Relaxed structures from a DFT study of these cases:
- a Si dangling bond (backed by three O) with added H near the interface of SiO2 on Si(001)
- a Si dangling bond (backed by three O) near the interface of SiO2 on Si(001)

They can include metastable forms and reference structures, such as a clean host or a free molecule. Learned potentials proposed many of the starting structures, and made any amorphous part.

A periodic cell (H7O86Si166, net moment 1 μB), relaxed in r2SCAN:
259
Lattice="12.1738 0 0 0 12.1738 0 -0.3008 0.1299 29.8115" pbc="T T T"
O 0.956 8.343 0.008
O 5.961 6.084 0.108
Si 9.361 11.271 0.083
O 3.809 1.406 0.214
Si 2.454 8.962 0.395
Si 2.256 0.948 0.524
O 10.417 10.109 0.469
Si 4.471 5.566 0.631
Si 11.713 7.691 0.619
Si 7.117 10.583 0.61
Si 5.29 1.944 0.681
Si 11.902 3.928 0.724
Si 7.454 6.633 0.657
Si 9.552 3.303 0.884
O 9.876 0.322 0.998
Si 2.32 11.001 1.676
Si 3.513 7.356 1.827
Si 6.115 0.096 1.91
Si 1.112 2.455 1.946
Si 7.2 8.607 1.921
Si 10.9 9.451 1.912
Si 8.41 4.986 2.03
Si 12.097 5.886 1.982
Si 4.819 3.752 2.069
Si 9.659 1.409 2.204
Si 4.175 11.576 3.134
Si 5.325 8.025 3.234
Si 0.513 10.43 3.154
Si 2.918 3.154 3.311
Si 1.761 6.656 3.257
Si 9.036 9.107 3.321
Si 7.804 0.702 3.423
Si 11.578 1.797 3.44
Si 6.643 4.3 3.405
Si 10.244 5.569 3.384
Si 1.124 8.566 4.544
Si 3.55 1.233 4.558
Si 5.992 6.194 4.641
Si 4.752 9.821 4.623
Si 10.878 3.692 4.693
Si 2.363 4.93 4.724
Si 8.442 10.976 4.664
Si -0.048 12.124 4.715
Si 7.209 2.495 4.781
Si 9.651 7.36 4.757
Si 1.781 0.622 6.011
Si 5.336 1.851 6.014
Si 0.523 4.318 6.048
Si 4.203 5.542 6.039
Si 11.521 7.985 6.018
Si 2.931 9.173 5.969
Si 6.593 10.384 6.005
Si 10.262 11.57 6.039
Si 9.067 3.085 6.076
Si 7.801 6.75 6.058
Si 5.991 0.039 7.373
Si 9.673 1.24 7.395
Si 1.149 2.464 7.369
Si 4.78 3.687 7.383
Si 8.433 4.916 7.412
Si -0.072 6.149 7.394
Si 3.567 7.37 7.378
Si 7.203 8.577 7.407
Si 10.88 9.772 7.416
Si 2.361 10.983 7.379
Si 7.827 0.648 8.73
Si 11.499 1.865 8.741
Si 2.965 3.084 8.744
Si 4.175 11.598 8.741
Si 6.609 4.28 8.757
Si 10.275 5.532 8.752
Si 1.757 6.736 8.752
Si 5.387 7.957 8.768
Si 9.039 9.165 8.768
Si 0.532 10.41 8.755
Si -0.069 0.065 10.121
Si 3.57 1.256 10.108
Si 7.24 2.463 10.115
Si 10.9 3.696 10.105
Si 2.377 4.903 10.115
Si 5.989 6.104 10.122
Si 9.636 7.326 10.125
Si 1.132 8.567 10.089
Si 4.794 9.798 10.11
Si 8.44 11.015 10.107
Si 11.477 7.953 11.449
Si 2.957 9.175 11.437
Si 1.745 0.669 11.494
Si 5.41 1.849 11.459
Si 9.073 3.096 11.469
Si 0.573 4.271 11.473
Si 4.186 5.495 11.519
Si 7.816 6.692 11.499
Si 6.61 10.422 11.472
Si 10.262 11.644 11.463
Si -0.038 6.117 12.771
Si 3.57 7.379 12.813
Si 7.191 8.564 12.776
Si 10.845 9.791 12.776
Si 2.336 10.979 12.795
Si 6.012 0.065 12.867
Si 9.693 1.302 12.85
Si 1.187 2.482 12.913
Si 4.82 3.635 12.861
Si 8.439 4.867 12.892
Si 10.349 5.513 14.15
Si 8.988 9.222 14.117
Si 0.493 10.356 14.135
Si 7.854 0.754 14.21
Si 1.754 6.742 14.167
Si 5.396 7.982 14.179
Si 4.14 11.574 14.166
Si 11.502 1.906 14.257
Si 3.061 3.009 14.295
Si 6.607 4.217 14.292
Si 9.704 7.396 15.377
Si 2.533 4.971 15.485
Si 5.999 6.153 15.492
Si 1.053 8.525 15.533
Si 8.382 11.056 15.484
Si -0.096 12.167 15.512
Si 10.922 3.761 15.628
Si 4.783 9.785 15.557
Si 3.59 1.108 15.687
Si 7.195 2.413 15.8
Si 7.967 6.597 16.677
Si 0.755 4.327 16.799
Si 2.835 9.307 16.823
Si 6.434 10.938 16.82
Si 10.297 11.364 16.804
Si 1.79 0.086 16.917
Si 11.246 8.359 16.878
Si 5.562 1.071 17.04
Si 8.944 3.58 16.978
Si 4.296 5.561 16.982
O 8.367 5.104 17.195
O 10.772 9.861 17.273
O 2.325 10.767 17.318
O 1.327 3.049 17.596
H 4.738 4.287 17.622
O 0.59 5.586 17.802
O 7.863 7.68 17.882
H 10.045 12.193 18.008
O 3.055 8.367 18.148
O 6.852 10.164 18.213
O 11.3 7.618 18.312
O 1.364 0.648 18.382
O 9.297 3.069 18.472
Si 4.129 7.245 18.658
Si 7.005 8.668 18.832
Si 1.625 2.159 18.928
Si 11.812 6.217 18.947
O 5.524 8.034 18.918
Si 4.615 1.385 19.243
O 3.234 2.251 19.208
O 10.573 5.251 19.214
Si 9.741 3.968 19.79
O 4.32 12.045 19.803
O 0.661 2.587 20.097
O 3.718 6.617 20.096
O 0.552 6.522 20.219
O 7.785 8.767 20.231
O 5.599 2.17 20.252
O 8.397 4.625 20.42
H 2.136 11.004 20.581
O 10.567 3.104 20.788
O 6.05 5.685 20.815
Si 3.465 11.395 21.047
O 10.556 0.709 21.105
O 7.964 1.459 21.06
O 8.573 11.136 21.091
Si 11.758 1.925 21.279
Si 4.666 6.307 21.39
Si 7.284 4.919 21.528
H 2.036 8.703 21.534
Si 8.072 9.685 21.543
Si 9.083 0.413 21.61
H 0.59 0.868 21.608
Si 6.558 2.041 21.555
O 4.177 10.064 21.645
Si 0.59 6.986 21.759
O 11.352 7.716 22.058
O 1.859 7.935 22.081
O 3.371 0.323 22.223
O 6.752 3.524 22.172
O 5.016 7.662 22.188
O 3.96 5.207 22.336
O 6.682 9.757 22.353
O 9.194 9.062 22.506
Si 5.186 9.215 22.579
O 5.86 1.092 22.682
O 0.74 5.676 22.682
O 7.782 5.875 22.745
O 11.854 2.665 22.79
O 8.964 0.492 23.242
Si 4.33 1.13 23.233
O 3.855 2.666 23.205
O 9.974 4.613 23.193
Si 10.391 8.273 23.218
Si 3.823 4.215 23.603
Si 10.987 3.509 23.82
Si 8.961 5.68 23.839
O 9.739 7.073 24.098
Si 1.022 5.286 24.217
O 11.274 9.185 24.235
O 4.909 9.41 24.176
O 2.412 4.489 24.33
O 11.24 0.241 24.469
Si 9.787 0.947 24.541
O 4.225 0.441 24.706
O 10.019 2.535 24.692
O 4.997 4.499 24.698
O -0.162 4.342 24.788
O 1.657 12.012 24.973
O 1.112 6.658 25.062
O 4.782 7.047 25.141
O 8.367 5.157 25.248
Si 5.394 8.511 25.436
O 7.022 8.514 25.592
Si 0.172 12.184 25.599
Si 3.047 0.118 25.764
Si 11.154 9.407 25.84
O 9.005 0.473 25.867
Si 4.918 5.615 25.863
O 9.556 9.447 26.097
O 11.898 10.779 26.32
Si 1.08 7.391 26.489
O 2.223 8.54 26.512
O 0.273 1.343 26.567
Si 8.039 9.279 26.602
O 2.877 1.419 26.73
Si 7.734 5.082 26.715
O 11.83 8.16 26.652
O 3.651 5.276 26.793
O 6.255 5.731 26.758
O 7.422 10.762 26.827
O 3.265 11.03 26.753
O 4.786 8.993 26.866
O 7.464 3.553 27.161
Si 3.293 9.496 27.245
Si 8.254 12.11 27.159
Si 1.52 1.954 27.44
O 1.714 3.573 27.625
O 1.355 6.24 27.626
O 7.249 1.036 27.779
Si 2.442 5.03 27.817
O 8.711 5.874 27.754
O 8.14 8.477 28.008
O 9.314 11.746 28.335
Si 7.276 2.53 28.384
Si 8.718 7.159 28.765
O 3.013 9.388 28.847
O 1.25 1.24 28.882
H -0.168 4.298 29.13
O 5.884 2.644 29.233
H 6.013 10.491 29.191
O 8.545 2.816 29.345
O 3.127 5.164 29.293
O 10.245 7.431 29.32

A periodic cell (H7O86Si166, charge -1), relaxed in r2SCAN:
259
Lattice="12.1738 0 0 0 12.1738 0 -0.3008 0.1299 29.8115" pbc="T T T"
O 0.954 8.337 0.001
O 5.957 6.095 0.088
Si 9.349 11.262 0.1
O 3.821 1.423 0.172
Si 2.455 8.953 0.374
Si 2.273 0.949 0.509
O 10.411 10.101 0.459
Si 5.305 1.965 0.636
Si 4.465 5.576 0.617
Si 11.722 7.687 0.636
Si 7.106 10.582 0.615
Si 11.908 3.934 0.709
Si 7.446 6.631 0.662
Si 9.557 3.305 0.863
O 9.873 0.311 1.01
Si 2.33 11.002 1.643
Si 3.511 7.362 1.813
Si 6.114 0.118 1.884
Si 1.118 2.457 1.921
Si 7.193 8.607 1.92
Si 10.901 9.454 1.908
Si 4.822 3.757 2.038
Si 8.407 4.981 2.018
Si 12.101 5.881 1.981
Si 9.658 1.42 2.196
Si 0.516 10.445 3.134
Si 4.174 11.593 3.114
Si 5.316 8.035 3.228
Si 2.919 3.166 3.289
Si 1.761 6.664 3.25
Si 9.03 9.12 3.314
Si 7.796 0.721 3.409
Si 11.58 1.812 3.424
Si 6.634 4.307 3.391
Si 10.238 5.577 3.372
Si 3.538 1.246 4.537
Si 1.116 8.579 4.523
Si 5.983 6.204 4.625
Si 4.744 9.838 4.606
Si 8.429 10.992 4.646
Si 10.869 3.703 4.676
Si 2.363 4.94 4.705
Si 9.642 7.37 4.742
Si 12.12 12.137 4.696
Si 7.193 2.508 4.77
Si 1.771 0.638 5.995
Si 5.319 1.863 6.002
Si 0.514 4.334 6.027
Si 4.194 5.557 6.026
Si 7.789 6.766 6.042
Si 11.512 8.002 5.999
Si 2.92 9.19 5.952
Si 6.583 10.401 5.992
Si 10.251 11.588 6.02
Si 9.053 3.101 6.059
Si 1.134 2.482 7.348
Si 5.97 0.052 7.362
Si 9.657 1.258 7.376
Si 4.765 3.704 7.367
Si 8.417 4.933 7.394
Si 12.091 6.165 7.37
Si 3.554 7.387 7.361
Si 7.189 8.591 7.39
Si 10.863 9.789 7.395
Si 2.344 10.996 7.363
Si 7.807 0.674 8.714
Si 11.482 1.888 8.719
Si 2.943 3.108 8.725
Si 6.588 4.306 8.742
Si 10.258 5.555 8.728
Si 1.738 6.76 8.731
Si 0.512 10.427 8.737
Si 4.156 11.604 8.732
Si 5.373 7.975 8.753
Si 9.026 9.181 8.751
Si -0.094 0.086 10.098
Si 3.543 1.275 10.08
Si 7.217 2.493 10.099
Si 10.884 3.722 10.082
Si 2.355 4.93 10.096
Si 5.969 6.128 10.116
Si 9.622 7.341 10.112
Si 1.102 8.584 10.076
Si 4.77 9.802 10.107
Si 8.416 11.035 10.082
Si 5.373 1.881 11.432
Si 9.053 3.134 11.445
Si 11.456 7.964 11.443
Si 2.924 9.178 11.427
Si 10.237 11.664 11.438
Si 1.721 0.693 11.468
Si 0.547 4.308 11.454
Si 4.15 5.531 11.505
Si 7.801 6.718 11.486
Si 6.597 10.44 11.452
Si 5.98 0.095 12.826
Si 9.656 1.33 12.813
Si 4.777 3.669 12.836
Si -0.057 6.134 12.79
Si 3.507 7.389 12.834
Si 7.183 8.591 12.771
Si 10.809 9.81 12.753
Si 2.308 10.998 12.762
Si 1.154 2.513 12.879
Si 8.436 4.899 12.887
Si 5.356 8.031 14.13
Si 8.979 9.241 14.119
Si 0.471 10.36 14.085
Si 4.116 11.605 14.121
Si 7.813 0.791 14.171
Si 11.465 1.932 14.211
Si 6.572 4.254 14.235
Si 10.335 5.546 14.173
Si 1.709 6.735 14.23
Si 3.008 3.052 14.275
Si 5.964 6.195 15.411
Si 9.729 7.444 15.428
Si -0.125 12.184 15.425
Si 1.023 8.578 15.547
Si 4.761 9.834 15.524
Si 8.344 11.103 15.451
Si 3.555 1.149 15.626
Si 10.886 3.746 15.631
Si 2.463 4.935 15.586
Si 7.13 2.453 15.751
Si 7.909 6.665 16.586
Si 10.264 11.45 16.735
Si 1.751 0.131 16.822
Si 2.821 9.378 16.781
Si 6.397 10.997 16.785
Si 8.855 3.638 16.913
Si 0.636 4.359 16.921
Si 4.31 5.599 16.932
Si 11.253 8.468 16.935
Si 5.499 1.133 17.003
O 8.284 5.161 17.108
O 10.722 9.97 17.268
O 2.31 10.843 17.295
H 4.798 4.352 17.597
O 0.293 5.77 17.638
O 7.78 7.743 17.792
H 10.024 0.165 17.904
O 1.006 3.333 18.127
O 3.061 8.416 18.077
O 1.236 0.755 18.234
O 6.812 10.235 18.185
O 11.376 7.87 18.449
O 9.16 3.238 18.464
Si 4.13 7.279 18.586
Si 6.966 8.727 18.779
Si 11.718 6.369 18.948
O 5.489 8.11 18.923
Si 1.51 2.114 19.057
Si 4.557 1.432 19.219
O 10.336 5.569 19.178
O 3.117 2.225 19.281
Si 9.503 4.274 19.691
O 4.327 12.073 19.727
O 3.655 6.52 19.897
O 7.835 8.819 20.124
O 5.555 2.209 20.224
O 0.524 6.325 20.206
O 0.624 2.061 20.409
O 8.162 4.8 20.396
O 10.52 3.438 20.604
H 2.515 10.578 20.661
O 5.738 5.819 20.998
Si 3.719 11.311 21.047
O 10.484 0.854 21.097
O 7.917 1.48 21.087
Si 11.38 2.217 21.181
O 8.598 11.115 21.158
Si 6.498 2.113 21.543
Si 7.02 5.08 21.545
Si 4.131 6.473 21.494
Si 8.295 9.555 21.489
Si 9.009 0.42 21.635
Si 0.967 6.715 21.728
O 4.86 10.354 21.667
O 2.488 7.135 21.905
O 9.666 8.945 22.076
O 3.366 0.269 22.162
O 6.687 3.588 22.153
O -0.154 7.805 22.21
O 4.874 7.785 22.175
O 3.832 5.09 22.367
O 7.085 9.344 22.535
Si 5.462 9.191 22.614
O 5.821 1.139 22.663
O 11.653 2.587 22.734
O 0.668 5.394 22.651
O 7.728 5.942 22.752
Si 10.731 8.239 23.065
Si 4.291 1.083 23.211
O 9.877 4.532 23.157
H 2.269 9.236 23.209
O 8.964 0.488 23.254
O 3.74 2.586 23.268
H 2.1 9.899 23.503
Si 3.747 4.148 23.641
Si 10.879 3.477 23.847
Si 8.972 5.734 23.75
O 9.933 7.038 23.831
Si 0.975 5.171 24.214
O 11.287 9.247 24.216
O 5.126 9.445 24.2
O 11.248 0.255 24.462
O 2.36 4.397 24.452
Si 9.777 0.911 24.569
O 4.222 0.35 24.667
O 9.952 2.502 24.744
O 4.955 4.444 24.704
O -0.224 4.237 24.795
O 1.647 12 24.945
O 1.021 6.593 24.989
O 4.834 7.03 25.09
O 8.461 5.308 25.234
Si 5.466 8.476 25.445
Si 0.176 12.177 25.599
O 7.082 8.422 25.681
Si 3.049 12.232 25.737
Si 4.932 5.6 25.829
Si 11.16 9.404 25.82
O 9.014 0.388 25.871
O 9.571 9.43 26.107
O 11.892 10.78 26.321
Si 1.067 7.337 26.419
O 2.245 8.451 26.44
O 0.294 1.341 26.552
O 11.843 8.147 26.605
Si 8.068 9.261 26.65
O 2.899 1.356 26.713
Si 7.781 5.121 26.677
O 6.276 5.7 26.714
O 3.242 10.953 26.701
O 3.676 5.322 26.794
O 7.413 10.736 26.841
O 4.795 8.938 26.855
O 7.55 3.572 27.105
Si 3.289 9.421 27.202
Si 8.234 12.089 27.171
Si 1.556 1.929 27.425
O 1.772 3.544 27.598
O 1.331 6.187 27.558
O 7.246 1.061 27.724
Si 2.458 5.022 27.791
O 8.714 5.907 27.756
O 8.188 8.519 28.082
Si 7.297 2.558 28.334
O 9.291 11.754 28.352
Si 8.731 7.165 28.798
O 2.988 9.332 28.798
O 1.264 1.223 28.862
H -0.162 4.317 29.115
O 5.897 2.674 29.178
H 6.015 10.494 29.186
O 8.553 2.815 29.319
O 3.113 5.182 29.276
O 10.263 7.412 29.336

A periodic cell (H7O86Si166, charge +1), relaxed in HSE06:
259
Lattice="12.1738 0 0 0 12.1738 0 -0.3008 0.1299 29.8115" pbc="T T T"
O 0.979 8.318 0.014
O 5.992 6.083 0.11
Si 9.38 11.245 0.138
O 3.814 1.364 0.249
Si 2.47 8.942 0.432
O 10.446 10.101 0.515
Si 2.265 0.905 0.578
Si 4.508 5.555 0.645
Si 5.29 1.892 0.738
Si 7.476 6.636 0.678
Si 11.741 7.669 0.655
Si 7.136 10.568 0.657
Si 11.915 3.902 0.762
Si 9.569 3.289 0.92
O 9.878 0.332 0.996
Si 2.331 10.968 1.713
Si 3.532 7.332 1.839
Si 6.12 0.064 1.961
Si 1.124 2.428 1.972
Si 8.427 4.981 2.043
Si 12.115 5.863 2.005
Si 7.218 8.592 1.953
Si 10.926 9.422 1.95
Si 4.833 3.735 2.075
Si 9.668 1.393 2.23
Si 0.528 10.406 3.192
Si 4.181 11.548 3.172
Si 2.931 3.142 3.325
Si 1.778 6.637 3.275
Si 5.336 8.008 3.254
Si 6.655 4.29 3.413
Si 10.258 5.558 3.401
Si 9.054 9.088 3.35
Si 7.818 0.683 3.452
Si 11.588 1.775 3.461
Si 3.556 1.221 4.57
Si 1.139 8.542 4.562
Si 4.762 9.797 4.649
Si 10.884 3.676 4.698
Si 2.376 4.915 4.735
Si 6.003 6.179 4.65
Si 8.455 10.958 4.684
Si -0.041 12.106 4.737
Si 7.216 2.486 4.792
Si 9.663 7.341 4.778
Si 1.789 0.613 6.023
Si 5.342 1.839 6.022
Si 4.213 5.532 6.046
Si 11.533 7.972 6.032
Si 2.94 9.154 5.988
Si 6.605 10.369 6.022
Si 9.073 3.076 6.083
Si 0.527 4.307 6.05
Si 7.808 6.737 6.068
Si 10.27 11.557 6.06
Si 9.675 1.234 7.401
Si 1.15 2.458 7.369
Si 4.786 3.679 7.383
Si 8.437 4.905 7.416
Si -0.064 6.135 7.396
Si 3.578 7.354 7.387
Si 7.214 8.562 7.417
Si 10.888 9.758 7.427
Si 2.365 10.97 7.385
Si 5.994 12.2 7.379
Si 7.828 0.646 8.733
Si 11.5 1.865 8.741
Si 2.963 3.085 8.736
Si 10.277 5.526 8.748
Si 1.761 6.729 8.749
Si 4.179 11.582 8.746
Si 6.607 4.276 8.757
Si 5.397 7.944 8.772
Si 9.05 9.15 8.777
Si 0.538 10.402 8.76
Si -0.07 0.064 10.113
Si 3.568 1.255 10.087
Si 7.238 2.466 10.112
Si 10.903 3.699 10.103
Si 2.381 4.904 10.109
Si 5.995 6.097 10.13
Si 9.642 7.309 10.132
Si 1.131 8.555 10.088
Si 4.791 9.776 10.112
Si 8.441 11.008 10.098
Si 5.395 1.856 11.441
Si 11.484 7.936 11.447
Si 2.955 9.145 11.435
Si 1.751 0.674 11.472
Si 9.067 3.112 11.46
Si 0.573 4.286 11.464
Si 4.177 5.5 11.515
Si 7.821 6.683 11.504
Si 6.613 10.412 11.455
Si 10.262 11.644 11.45
Si 10.835 9.78 12.748
Si 6.002 0.066 12.823
Si 9.685 1.315 12.821
Si 4.814 3.647 12.847
Si -0.029 6.114 12.796
Si 3.539 7.354 12.843
Si 7.188 8.559 12.769
Si 2.338 10.973 12.751
Si 1.194 2.497 12.882
Si 8.452 4.87 12.915
Si 8.988 9.219 14.091
Si 0.503 10.34 14.064
Si 4.142 11.565 14.115
Si 7.831 0.77 14.16
Si 11.506 1.927 14.204
Si 10.362 5.528 14.174
Si 1.74 6.707 14.233
Si 5.381 7.985 14.151
Si 3.054 3.025 14.279
Si 6.586 4.23 14.278
Si 9.712 7.426 15.402
Si 8.37 11.079 15.417
Si -0.098 12.167 15.392
Si 5.986 6.172 15.479
Si 1.058 8.563 15.53
Si 4.773 9.792 15.525
Si 3.589 1.109 15.613
Si 10.946 3.742 15.635
Si 2.51 4.909 15.591
Si 7.163 2.411 15.762
Si 7.95 6.613 16.637
Si 6.439 10.932 16.748
Si 10.283 11.456 16.692
Si 1.771 0.107 16.784
Si 11.248 8.488 16.833
Si 2.833 9.367 16.798
Si 8.917 3.591 16.886
Si 0.709 4.34 16.943
Si 5.536 1.038 16.981
Si 4.311 5.591 16.998
O 8.341 5.106 17.142
O 10.743 9.979 17.224
O 2.329 10.834 17.306
H 4.79 4.37 17.714
O 0.468 5.781 17.669
H 10.041 0.164 17.866
O 7.833 7.642 17.901
O 3.068 8.439 18.142
O 1.246 0.76 18.184
O 1.077 3.345 18.19
O 6.866 10.17 18.158
O 11.333 7.865 18.341
O 9.287 3.162 18.428
Si 4.129 7.311 18.638
Si 7.006 8.689 18.791
Si 11.763 6.415 18.851
Si 1.588 2.074 19.034
O 5.523 8.085 18.976
O 10.466 5.51 19.111
Si 4.608 1.29 19.192
O 3.197 2.129 19.253
Si 9.707 4.182 19.615
O 4.331 11.974 19.84
O 3.705 6.697 20.105
O 5.632 2.073 20.177
O 0.5 6.59 20.177
O 7.816 8.843 20.192
O 0.784 1.968 20.442
O 8.426 4.67 20.446
O 10.748 3.401 20.536
H 2.06 11.101 20.597
O 6.091 5.757 20.787
O 8.01 1.463 21.098
Si 3.414 11.401 21.064
O 10.605 0.86 21.179
Si 11.548 2.189 21.191
O 8.725 11.144 21.185
Si 4.694 6.35 21.344
Si 6.549 2.014 21.498
Si 7.264 4.923 21.505
Si 8.016 9.739 21.509
Si 9.119 0.451 21.681
Si 0.396 7.033 21.7
O 4.001 10.027 21.726
H 2.069 8.622 21.848
O 11.037 7.486 22.01
O 6.708 3.515 22.071
O 3.361 0.339 22.237
O 5.006 7.69 22.194
O 1.194 8.38 22.16
O 6.578 9.897 22.21
O 4.021 5.216 22.272
O 5.871 1.084 22.649
O 0.789 5.774 22.616
O 9.006 9.035 22.596
Si 5.143 9.25 22.567
O 11.804 2.659 22.723
O 7.753 5.791 22.791
Si 4.351 1.137 23.224
O 3.895 2.678 23.183
O 9.969 4.569 23.234
Si 10.142 8.105 23.162
O 9.04 0.553 23.298
Si 3.894 4.234 23.546
H 0 9.076 23.654
Si 11.031 3.517 23.851
Si 8.893 5.564 23.905
Si 1.1 5.345 24.141
O 11.303 9.039 24.11
O 2.468 4.538 24.228
O 9.614 7.006 24.186
O 4.956 9.409 24.175
O 11.319 0.225 24.457
Si 9.876 0.947 24.611
O 5.05 4.524 24.645
O 4.262 0.454 24.698
O -0.066 4.371 24.699
O 10.16 2.524 24.773
O 1.172 6.705 25.001
O 1.719 11.98 24.961
O 4.777 7.046 25.147
O 8.361 5.012 25.301
Si 5.41 8.499 25.442
O 7.039 8.496 25.574
Si 0.249 12.166 25.596
Si 4.938 5.601 25.848
Si 3.107 12.276 25.773
O 9.128 0.454 25.928
Si 11.181 9.346 25.865
O 9.591 9.375 25.895
O -0.217 10.701 26.215
Si 1.154 7.351 26.48
O 2.242 8.538 26.524
O 0.329 1.28 26.59
O 11.863 8.089 26.581
Si 8.088 9.246 26.555
O 2.912 1.386 26.739
O 3.67 5.197 26.74
O 6.27 5.735 26.735
O 3.306 11.001 26.736
Si 7.721 5.034 26.783
O 7.528 10.743 26.762
O 4.808 8.978 26.868
O 7.403 3.528 27.229
Si 8.323 12.086 27.2
Si 3.325 9.483 27.281
Si 1.571 1.904 27.493
O 1.755 3.525 27.637
O 1.399 6.174 27.562
O 7.31 1.01 27.776
Si 2.496 4.974 27.817
O 8.716 5.849 27.767
O 8.285 8.455 27.933
Si 7.285 2.483 28.447
O 9.351 11.675 28.369
Si 8.762 7.142 28.785
O 1.285 1.181 28.906
O 3.021 9.38 28.859
H -0.163 4.27 29.163
H 6.066 10.481 29.214
O 5.894 2.543 29.272
O 3.188 5.17 29.26
O 10.286 7.409 29.325
O 8.563 2.806 29.367
